Relaxed structures: I-42d CuBSe2(101) on Fd-3m Si(110)

2 cells of CuBSe2(101) on 3 of Si(110), with [010] along [001]; the film is strained by +4.8% and +3.0% in the plane and −2.6% along its normal. The learned potential PET-MAD placed the film on the substrate, for up to three pairs of terminations. DFT then relaxed up to 6 Å on each side of the interface, with the rest of the substrate held and the rest of the film rigid, and the same atoms of each slab alone.

The interface (16 B, 16 Cu, 6 H, 32 Se and 72 Si atoms), relaxed in r2SCAN+rVV10:
142
Lattice="0 5.431 0 -11.5209 0 0 0 0 56" pbc="T T F"
H -11.513 2.223 7.602
H -7.673 2.223 7.602
H -3.832 2.223 7.602
H -9.589 4.58 7.602
H -5.749 4.58 7.602
H -1.909 4.58 7.602
Si -9.593 0.02 8.818
Si -5.753 0.02 8.818
Si -1.913 0.02 8.818
Si -11.513 1.355 8.819
Si -7.672 1.355 8.819
Si -3.832 1.355 8.819
Si -11.515 2.723 10.718
Si -7.675 2.723 10.718
Si -3.834 2.723 10.718
Si -9.594 4.077 10.717
Si -5.754 4.077 10.717
Si -1.914 4.077 10.717
Si -9.599 0.004 12.632
Si -5.758 0.004 12.632
Si -1.918 0.004 12.632
Si -11.517 1.359 12.631
Si -7.677 1.359 12.631
Si -3.836 1.359 12.631
Si -7.681 2.716 14.546
Si -3.84 2.716 14.546
Si 0 2.716 14.546
Si -9.601 4.073 14.546
Si -5.76 4.073 14.546
Si -1.92 4.073 14.546
Si -9.601 0 16.466
Si -5.76 0 16.466
Si -1.92 0 16.466
Si -7.681 1.358 16.466
Si -3.84 1.358 16.466
Si 0 1.358 16.466
Si -7.681 2.716 18.386
Si -3.84 2.716 18.386
Si 0 2.716 18.386
Si -9.601 4.073 18.386
Si -5.76 4.073 18.386
Si -1.92 4.073 18.386
Si -9.601 0 20.306
Si -5.76 0 20.306
Si -1.92 0 20.306
Si -7.681 1.358 20.306
Si -3.84 1.358 20.306
Si 0 1.358 20.306
Si -7.681 2.716 22.226
Si -3.84 2.716 22.226
Si 0 2.716 22.226
Si -9.601 4.073 22.226
Si -5.76 4.073 22.226
Si -1.92 4.073 22.226
Si -9.601 0 24.146
Si -5.76 0 24.146
Si -1.92 0 24.146
Si -7.681 1.358 24.146
Si -3.84 1.358 24.146
Si 0 1.358 24.146
Si -5.785 4.059 26.017
Si -11.509 2.726 26.064
Si -7.692 2.688 26.095
Si -3.849 2.731 26.052
Si -9.579 4.082 26.104
Si -1.923 4.072 26.078
Si -5.773 5.406 27.903
Si -1.986 0.049 27.978
Si -11.496 1.276 27.951
Si -3.905 1.386 27.962
Si -7.641 1.392 28.084
Si -9.563 5.406 28.071
Si -11.452 2.965 29.497
Si -2.045 3.915 29.734
Si -7.547 2.904 29.943
Si -5.601 4.257 29.896
Si -3.992 2.537 29.999
Si -9.507 4.197 30.142
Cu -5.109 0.693 31.194
Cu -10.99 3.35 31.766
Se -7.348 1.53 31.912
Se -1.733 4.175 32.113
Cu -9.315 5.315 32.153
Cu -3.662 2.439 32.285
Se -11.072 1.338 33.195
Se -5.376 4.077 33.221
B -1.263 0.052 33.633
B -6.978 2.706 33.601
Se -3.038 1.106 34.148
Se -8.768 3.825 34.078
B -10.499 2.737 34.687
B -4.786 5.405 34.719
Se -6.4 1.36 35.128
Se -0.62 4.103 35.125
Cu -8.29 0.025 35.779
Cu -2.515 2.774 35.798
Se -10.005 1.625 36.39
Se -4.251 4.326 36.413
Cu -0.218 0.072 37.014
Cu -5.979 2.787 37.014
Se -2.133 1.369 37.714
Se -7.893 4.085 37.714
B -3.763 0.014 38.1
B -9.524 2.73 38.1
Se -5.538 1.085 38.653
Se -11.299 3.801 38.653
B -7.314 0.016 39.21
B -1.553 2.731 39.21
Se -8.942 1.371 39.596
Se -3.182 4.087 39.596
Cu -10.849 0.067 40.296
Cu -5.088 2.783 40.296
Se -1.101 1.608 40.907
Se -6.861 4.324 40.907
Cu -2.87 0.072 41.519
Cu -8.631 2.787 41.519
Se -4.785 1.369 42.219
Se -10.545 4.085 42.219
B -6.415 0.014 42.605
B -0.655 2.73 42.605
Se -8.19 1.085 43.158
Se -2.43 3.801 43.158
B -9.957 0.007 43.702
B -4.196 2.723 43.702
Se -0.032 1.371 44.104
Se -5.793 4.087 44.104
Cu -1.893 0.047 44.846
Cu -7.654 2.763 44.846
Se -3.705 1.595 45.372
Se -9.466 4.31 45.372
Cu -11.125 2.713 46.058
Cu -5.364 5.429 46.058
Se -7.278 1.288 46.704
Se -1.518 4.004 46.704
B -3.347 2.659 47.093
B -9.107 5.374 47.093
B -1.115 0.31 47.534
B -6.875 3.026 47.534
Se -10.755 1.055 47.793
Se -4.994 3.77 47.793
Se -2.573 1.346 48.452
Se -8.333 4.061 48.452

The strained slab of I-42d CuBSe2(101) alone (16 B, 16 Cu and 32 Se atoms), relaxed in r2SCAN+rVV10:
64
Lattice="0 5.431 0 -11.5209 0 0 0 0 30.24" pbc="T T F"
Se -7.551 1.951 6.764
Se -1.791 4.666 6.764
Cu -6.428 0.062 7.034
Cu -0.668 2.777 7.035
Cu -8.9 0.306 7.862
Cu -3.14 3.022 7.862
Se -11.102 1.273 8.28
Se -5.341 3.989 8.28
B -7.013 2.638 8.61
B -1.253 5.354 8.61
Se -3.021 1.075 9.159
Se -8.781 3.791 9.159
B -4.781 0.018 9.742
B -10.541 2.734 9.742
Se -6.4 1.346 10.155
Se -0.639 4.061 10.155
Cu -8.312 0.032 10.798
Cu -2.551 2.748 10.798
Se -10.02 1.615 11.43
Se -4.259 4.331 11.43
Cu -0.23 0.069 12.038
Cu -5.99 2.784 12.038
Se -2.144 1.366 12.738
Se -7.905 4.082 12.738
B -3.775 0.011 13.124
B -9.535 2.727 13.124
Se -5.55 1.083 13.677
Se -11.31 3.798 13.677
B -7.325 0.013 14.235
B -1.565 2.728 14.235
Se -8.954 1.369 14.621
Se -3.194 4.084 14.621
Cu -10.861 0.064 15.32
Cu -5.1 2.78 15.32
Se -1.112 1.605 15.931
Se -6.873 4.321 15.931
Cu -2.882 0.069 16.543
Cu -8.643 2.784 16.543
Se -4.796 1.366 17.243
Se -10.557 4.082 17.243
B -6.427 0.011 17.629
B -0.666 2.727 17.629
Se -8.202 1.083 18.182
Se -2.442 3.798 18.182
B -9.968 0.004 18.726
B -4.208 2.72 18.726
Se -0.044 1.369 19.129
Se -5.804 4.084 19.129
Cu -1.905 0.044 19.87
Cu -7.665 2.76 19.87
Se -3.717 1.592 20.396
Se -9.477 4.307 20.396
Cu -11.137 2.711 21.082
Cu -5.376 5.426 21.082
Se -7.29 1.285 21.728
Se -1.53 4.001 21.728
B -3.359 2.656 22.117
B -9.119 5.371 22.117
B -1.126 0.307 22.558
B -6.887 3.023 22.558
Se -10.766 1.052 22.818
Se -5.006 3.767 22.818
Se -2.584 1.343 23.476
Se -8.345 4.058 23.476

The interface (16 B, 16 Cu, 6 H, 32 Se and 72 Si atoms), relaxed in r2SCAN+rVV10:
142
Lattice="0 5.431 0 -11.5209 0 0 0 0 53.76" pbc="T T F"
H -11.513 2.223 6.579
H -7.673 2.223 6.579
H -3.832 2.223 6.579
H -9.589 4.58 6.579
H -5.749 4.58 6.579
H -1.909 4.58 6.579
Si -9.593 0.02 7.795
Si -5.753 0.02 7.795
Si -1.913 0.02 7.795
Si -11.513 1.355 7.796
Si -7.672 1.355 7.796
Si -3.832 1.355 7.796
Si -11.515 2.723 9.695
Si -7.675 2.723 9.695
Si -3.834 2.723 9.695
Si -9.594 4.077 9.694
Si -5.754 4.077 9.694
Si -1.914 4.077 9.694
Si -9.599 0.004 11.609
Si -5.758 0.004 11.609
Si -1.918 0.004 11.609
Si -11.517 1.359 11.608
Si -7.677 1.359 11.608
Si -3.836 1.359 11.608
Si -7.681 2.716 13.522
Si -3.84 2.716 13.522
Si 0 2.716 13.522
Si -9.601 4.073 13.522
Si -5.76 4.073 13.522
Si -1.92 4.073 13.522
Si -9.601 0 15.442
Si -5.76 0 15.442
Si -1.92 0 15.442
Si -7.681 1.358 15.442
Si -3.84 1.358 15.442
Si 0 1.358 15.442
Si -7.681 2.716 17.363
Si -3.84 2.716 17.363
Si 0 2.716 17.363
Si -9.601 4.073 17.363
Si -5.76 4.073 17.363
Si -1.92 4.073 17.363
Si -9.601 0 19.283
Si -5.76 0 19.283
Si -1.92 0 19.283
Si -7.681 1.358 19.283
Si -3.84 1.358 19.283
Si 0 1.358 19.283
Si -7.681 2.716 21.203
Si -3.84 2.716 21.203
Si 0 2.716 21.203
Si -9.601 4.073 21.203
Si -5.76 4.073 21.203
Si -1.92 4.073 21.203
Si -9.601 0 23.123
Si -5.76 0 23.123
Si -1.92 0 23.123
Si -7.681 1.358 23.123
Si -3.84 1.358 23.123
Si 0 1.358 23.123
Si -3.846 2.733 25.01
Si -9.584 4.078 25.044
Si -5.775 4.07 25.035
Si -1.907 4.057 25.034
Si -11.506 2.7 25.086
Si -7.675 2.713 25.062
Si -1.952 0.017 26.911
Si -9.541 0.053 26.937
Si -3.885 1.321 26.866
Si -0.009 1.298 27.01
Si -7.631 1.425 27.046
Si -5.797 5.405 26.958
Si -3.911 2.792 28.647
Si -9.567 3.946 28.669
Si -1.92 3.972 28.679
Si -0.001 2.668 28.907
Si -7.607 2.781 29.026
Si -5.692 4.262 29.012
Se -3.689 1.389 30.534
Se -10.405 4.866 30.617
B -5.086 5.318 30.575
B -0.012 2.999 30.957
Se -7.645 1.5 31.128
Se -1.806 4.052 31.384
B -9.364 0.647 31.947
B -3.45 2.957 32.035
Se -5.029 4.295 32.3
Se -10.959 1.85 32.519
Cu -7.078 3.082 32.839
Cu -1.259 0.342 32.998
Se -8.676 4.812 33.523
Se -2.968 1.877 33.702
Cu -4.776 0.372 34.203
Cu -10.37 3.289 34.315
Se -6.63 1.769 34.858
Se -0.842 4.443 34.929
B -8.212 0.395 35.281
B -2.466 3.068 35.321
Se -9.975 1.454 35.856
Se -4.215 4.17 35.856
B -0.23 0.385 36.413
B -5.99 3.1 36.413
Se -1.858 1.74 36.799
Se -7.619 4.456 36.799
Cu -3.765 0.436 37.499
Cu -9.525 3.152 37.499
Se -5.537 1.977 38.109
Se -11.298 4.693 38.109
Cu -7.307 0.441 38.722
Cu -1.547 3.156 38.722
Se -9.222 1.738 39.422
Se -3.461 4.454 39.422
B -10.852 0.383 39.808
B -5.091 3.099 39.808
Se -1.106 1.454 40.361
Se -6.867 4.17 40.361
B -2.882 0.385 40.918
B -8.642 3.1 40.918
Se -4.51 1.74 41.304
Se -10.271 4.456 41.304
Cu -6.417 0.436 42.004
Cu -0.656 3.152 42.004
Se -8.148 1.986 42.607
Se -2.388 4.702 42.607
Cu -9.866 0.419 43.228
Cu -4.106 3.135 43.228
Se -0.253 1.721 43.89
Se -6.013 4.437 43.89
B -1.873 0.385 44.3
B -7.633 3.1 44.3
Se -3.636 1.456 44.854
Se -9.397 4.172 44.854
B -5.391 0.309 45.434
B -11.152 3.024 45.434
Se -7.088 1.652 45.764
Se -1.327 4.367 45.764
Cu -9.282 0.683 46.174
Cu -3.522 3.399 46.174
Cu -0.229 0.448 46.989
Cu -5.99 3.164 46.989
Se -10.614 2.324 47.278
Se -4.854 5.04 47.278

The strained slab of I-42d CuBSe2(101) alone (16 B, 16 Cu and 32 Se atoms), relaxed in r2SCAN+rVV10:
64
Lattice="0 5.431 0 -11.5209 0 0 0 0 30.24" pbc="T T F"
Se -4.031 1.691 6.798
Se -9.792 4.406 6.798
Se -7.348 1.383 7.44
Se -1.588 4.099 7.44
B -5.449 0.674 7.802
B -11.21 3.389 7.802
B -8.993 0.288 8.134
B -3.233 3.004 8.134
Se -10.826 1.588 8.486
Se -5.065 4.304 8.486
Cu -1.226 0.332 9.155
Cu -6.986 3.047 9.155
Se -2.887 1.944 9.852
Se -8.648 4.659 9.852
Cu -4.741 0.391 10.263
Cu -10.501 3.106 10.263
Se -6.577 1.727 11.12
Se -0.817 4.443 11.12
B -8.177 0.364 11.514
B -2.417 3.08 11.514
Se -9.944 1.456 12.058
Se -4.184 4.171 12.058
B -0.199 0.386 12.616
B -5.959 3.101 12.616
Se -1.827 1.742 13.002
Se -7.588 4.457 13.002
Cu -3.734 0.437 13.701
Cu -9.494 3.153 13.701
Se -5.506 1.978 14.312
Se -11.267 4.694 14.312
Cu -7.276 0.442 14.924
Cu -1.516 3.157 14.924
Se -9.191 1.739 15.624
Se -3.43 4.455 15.624
B -10.821 0.384 16.01
B -5.061 3.1 16.01
Se -1.075 1.456 16.563
Se -6.836 4.171 16.563
B -2.851 0.386 17.121
B -8.611 3.101 17.121
Se -4.479 1.742 17.507
Se -10.24 4.457 17.507
Cu -6.386 0.437 18.206
Cu -0.625 3.153 18.206
Se -8.117 1.987 18.809
Se -2.357 4.703 18.809
Cu -9.835 0.42 19.43
Cu -4.075 3.136 19.43
Se -0.222 1.722 20.093
Se -5.982 4.438 20.093
B -1.842 0.386 20.502
B -7.602 3.101 20.502
Se -3.605 1.457 21.056
Se -9.366 4.173 21.056
B -5.361 0.31 21.636
B -11.121 3.025 21.636
Se -7.057 1.653 21.967
Se -1.297 4.368 21.967
Cu -9.251 0.685 22.377
Cu -3.491 3.4 22.377
Cu -0.198 0.449 23.191
Cu -5.959 3.165 23.191
Se -10.583 2.325 23.48
Se -4.823 5.041 23.48
